Relaxed structures: C2/c LuNbO4(110) on Cmc21 Ge2ON2(100)

2 cells of LuNbO4(110) on 2 of Ge2ON2(100), with [001] along [001]; the film is strained by +2.2% and −3.7% in the plane and +0.9% along its normal. The learned potential PET-MAD placed the film on the substrate, for up to three pairs of terminations. DFT then relaxed up to 6 Å on each side of the interface, with the rest of the substrate held and the rest of the film rigid, and the same atoms of each slab alone.

The interface (32 Ge, 16 Lu, 32 N, 16 Nb and 80 O atoms), relaxed in r2SCAN+rVV10:
176
Lattice="5.1091 0 0 0 11.4936 0 0 0 50.4" pbc="T T F"
O 0.435 4.367 6.503
O 0.435 10.114 6.503
Ge 0.078 4.794 8.043
Ge 0.078 10.54 8.043
N 0.788 0.758 8.587
Ge 2.536 0.788 8.648
N 3.388 5.006 8.59
N 0.788 6.505 8.587
Ge 2.536 6.535 8.648
N 3.388 10.753 8.59
N 3.384 2.188 9.298
N 3.384 7.934 9.298
N 0.767 3.687 9.434
N 0.767 9.433 9.434
Ge 0.056 2.041 9.676
Ge 2.555 3.785 9.673
Ge 0.056 7.788 9.676
Ge 2.555 9.532 9.673
O 0.404 1.449 11.294
O 3.014 4.269 11.299
O 0.404 7.195 11.294
O 3.014 10.016 11.299
Ge 0.016 1.98 12.924
Ge 2.571 3.767 12.924
Ge 0.016 7.726 12.924
Ge 2.571 9.514 12.924
N 3.332 2.127 13.212
N 0.777 3.62 13.212
N 3.332 7.874 13.212
N 0.777 9.367 13.212
N 0.777 0.747 14.045
N 3.332 5 14.045
N 0.777 6.493 14.045
N 3.332 10.747 14.045
Ge 2.571 0.894 14.333
Ge 0.016 4.853 14.333
Ge 2.571 6.641 14.333
Ge 0.016 10.6 14.333
O 3.016 1.419 15.954
O 0.462 4.328 15.954
O 3.016 7.166 15.954
O 0.462 10.075 15.954
Ge 2.571 0.894 17.575
Ge 0.016 4.853 17.575
Ge 2.571 6.641 17.575
Ge 0.016 10.6 17.575
N 0.777 0.747 17.863
N 3.332 5 17.863
N 0.777 6.493 17.863
N 3.332 10.747 17.863
N 3.332 2.127 18.695
N 0.777 3.62 18.695
N 3.332 7.874 18.695
N 0.777 9.367 18.695
Ge 0.016 1.98 18.983
Ge 2.571 3.767 18.983
Ge 0.016 7.726 18.983
Ge 2.571 9.514 18.983
O 0.508 1.432 20.586
O 2.989 4.233 20.62
O 0.585 7.367 20.618
O 2.799 10.148 20.611
N 3.256 7.702 22.009
Ge 0.044 1.901 22.198
Ge 2.591 3.666 22.233
Ge 2.55 9.382 22.179
Ge 5.083 7.66 22.262
N 3.368 2.02 22.498
N 0.828 3.483 22.645
N 0.817 9.234 22.858
N 0.833 6.326 23.23
N 3.369 4.895 23.302
N 3.369 10.591 23.291
N 0.788 0.71 23.385
Ge 2.637 6.569 23.38
Ge 2.62 0.726 23.538
Ge 0.023 4.75 23.725
Ge 5.098 10.568 23.835
O 3.658 7.413 24.505
O 2.78 1.068 25.258
O 0.086 4.026 25.396
O 4.991 11.123 25.586
O 1.886 6.011 25.843
Lu 0.796 1.729 25.911
O 2.55 9.678 26.434
Lu 3.303 7.637 26.454
O 2.041 3.285 26.775
O 0 8.733 26.81
Nb 3.413 11.159 26.924
Nb 0.904 5.092 26.987
O 4.471 6.079 27.47
O 1.922 0.743 27.588
O 4.455 1.687 27.562
O 1.932 7.154 28.086
Nb 3.012 2.783 28.314
Nb 0.67 8.499 28.457
O 4.148 10.701 28.613
O 1.676 4.678 28.76
O 4.174 4.03 29.082
O 1.584 9.937 29.215
Lu 0.671 0.403 29.464
Lu 3.227 6.046 29.503
O 4.291 8.013 29.488
O 1.851 2.237 29.647
O 4.458 1.881 30.532
O 1.889 7.677 30.579
Lu 0.649 3.752 30.657
Lu 3.204 9.539 30.668
O 2.184 0.027 31.145
O 4.76 5.76 31.102
O 2.207 5.199 31.389
O 4.761 10.946 31.389
Nb 3.333 1.316 31.919
Nb 0.778 7.063 31.919
O 2.033 2.623 32.209
O 4.587 8.37 32.209
O 4.628 3.641 32.627
O 2.074 9.388 32.627
Nb 3.348 4.966 32.923
Nb 0.793 10.713 32.923
O 4.476 1.069 33.447
O 1.921 6.816 33.447
O 1.936 0.503 33.748
O 4.49 6.25 33.748
Lu 0.899 2.532 34.162
O 2.163 4.379 34.224
Lu 3.453 8.279 34.162
O 4.717 10.126 34.224
O 4.801 4.053 35.293
O 2.246 9.8 35.293
Lu 3.512 0.155 35.362
Lu 0.958 5.902 35.362
O 2.478 2.187 35.785
O 5.033 7.934 35.785
O 5.047 1.611 36.072
O 2.493 7.358 36.072
Nb 3.619 3.475 36.602
Nb 1.065 9.222 36.602
O 2.319 4.782 36.892
O 4.873 10.529 36.892
O 2.36 0.053 37.31
O 4.914 5.8 37.31
Nb 1.079 1.378 37.607
Nb 3.634 7.125 37.607
O 4.762 3.228 38.131
O 2.208 8.975 38.131
O 2.222 2.662 38.431
O 4.777 8.409 38.431
O 4.994 0.778 38.878
Lu 1.208 4.673 38.878
O 2.439 6.524 38.878
Lu 3.762 10.42 38.878
Lu 3.803 2.301 40.043
Lu 1.249 8.048 40.043
O 2.56 0.435 40.054
O 0.005 6.182 40.054
O 2.812 4.291 40.471
O 0.258 10.038 40.471
O 0.238 3.706 40.866
O 2.792 9.453 40.866
Nb 3.983 5.494 41.361
Nb 1.429 11.241 41.361
O 0.155 1.157 41.506
O 2.709 6.904 41.506
O 2.753 2.236 42.141
O 0.199 7.983 42.141
Nb 1.351 3.509 42.477
Nb 3.906 9.255 42.477
O 0.037 5.298 42.85
O 2.591 11.045 42.85
Lu 4.155 1.05 43.249
O 2.52 4.832 43.159
Lu 1.6 6.797 43.249
O 5.074 10.579 43.159
O 0.463 2.618 43.811
O 3.018 8.365 43.811

The strained slab of C2/c LuNbO4(110) alone (16 Lu, 16 Nb and 64 O atoms), relaxed in r2SCAN+rVV10:
96
Lattice="5.1091 0 0 0 11.4936 0 0 0 32" pbc="T T F"
O 3.93 0.145 7.02
O 1.376 5.892 7.02
Lu 0.217 1.73 7.565
Lu 2.771 7.477 7.565
O 4.415 3.676 7.665
O 1.86 9.423 7.665
O 1.785 3.209 7.966
O 4.34 8.956 7.966
Nb 0.468 5.016 8.35
Nb 3.023 10.763 8.35
O 1.606 0.54 8.653
O 4.161 6.288 8.653
O 4.223 1.599 9.294
O 1.669 7.345 9.294
Nb 2.95 3.017 9.451
Nb 0.395 8.763 9.451
O 1.585 4.809 9.946
O 4.139 10.556 9.946
O 4.122 4.238 10.322
O 1.567 9.984 10.322
Lu 0.568 0.47 10.746
O 1.801 2.323 10.741
Lu 3.123 6.217 10.746
O 4.355 8.07 10.741
O 4.484 1.995 11.881
Lu 0.609 3.838 11.902
O 1.929 7.742 11.881
Lu 3.164 9.585 11.902
O 2.153 0.101 12.337
O 4.707 5.848 12.337
O 2.163 5.279 12.626
O 4.717 11.026 12.626
Nb 3.289 1.396 13.155
Nb 0.735 7.143 13.155
O 1.989 2.703 13.446
O 4.543 8.45 13.446
O 4.584 3.721 13.864
O 2.03 9.468 13.864
Nb 3.304 5.046 14.16
Nb 0.75 10.793 14.16
O 4.432 1.15 14.684
O 1.878 6.896 14.684
O 1.892 0.583 14.985
O 4.447 6.33 14.985
Lu 0.855 2.612 15.399
Lu 3.409 8.359 15.399
O 2.119 4.459 15.461
O 4.673 10.206 15.461
O 4.757 4.133 16.53
O 2.202 9.88 16.53
Lu 3.468 0.235 16.599
Lu 0.914 5.981 16.599
O 2.434 2.267 17.022
O 4.989 8.014 17.022
O 5.003 1.692 17.309
O 2.449 7.438 17.309
Nb 3.575 3.555 17.839
Nb 1.021 9.302 17.839
O 2.275 4.862 18.129
O 4.829 10.609 18.129
O 2.316 0.133 18.547
O 4.87 5.88 18.547
Nb 1.036 1.458 18.843
Nb 3.59 7.205 18.843
O 4.718 3.308 19.368
O 2.164 9.055 19.368
O 2.178 2.742 19.668
O 4.733 8.489 19.668
O 4.95 0.858 20.115
Lu 1.164 4.753 20.115
O 2.396 6.605 20.115
Lu 3.718 10.5 20.115
O 2.516 0.515 21.291
Lu 3.759 2.381 21.28
O 5.071 6.262 21.291
Lu 1.205 8.128 21.28
O 2.769 4.371 21.708
O 0.214 10.118 21.708
O 0.194 3.786 22.103
O 2.748 9.533 22.103
Nb 3.94 5.574 22.598
Nb 1.385 11.321 22.598
O 0.111 1.237 22.743
O 2.666 6.984 22.743
O 2.709 2.316 23.378
O 0.155 8.063 23.378
Nb 1.307 3.589 23.714
Nb 3.862 9.335 23.714
O 5.102 5.378 24.087
O 2.547 11.125 24.087
O 2.476 4.912 24.395
O 5.031 10.659 24.395
Lu 4.111 1.13 24.486
Lu 1.556 6.877 24.486
O 0.419 2.698 25.048
O 2.974 8.445 25.048
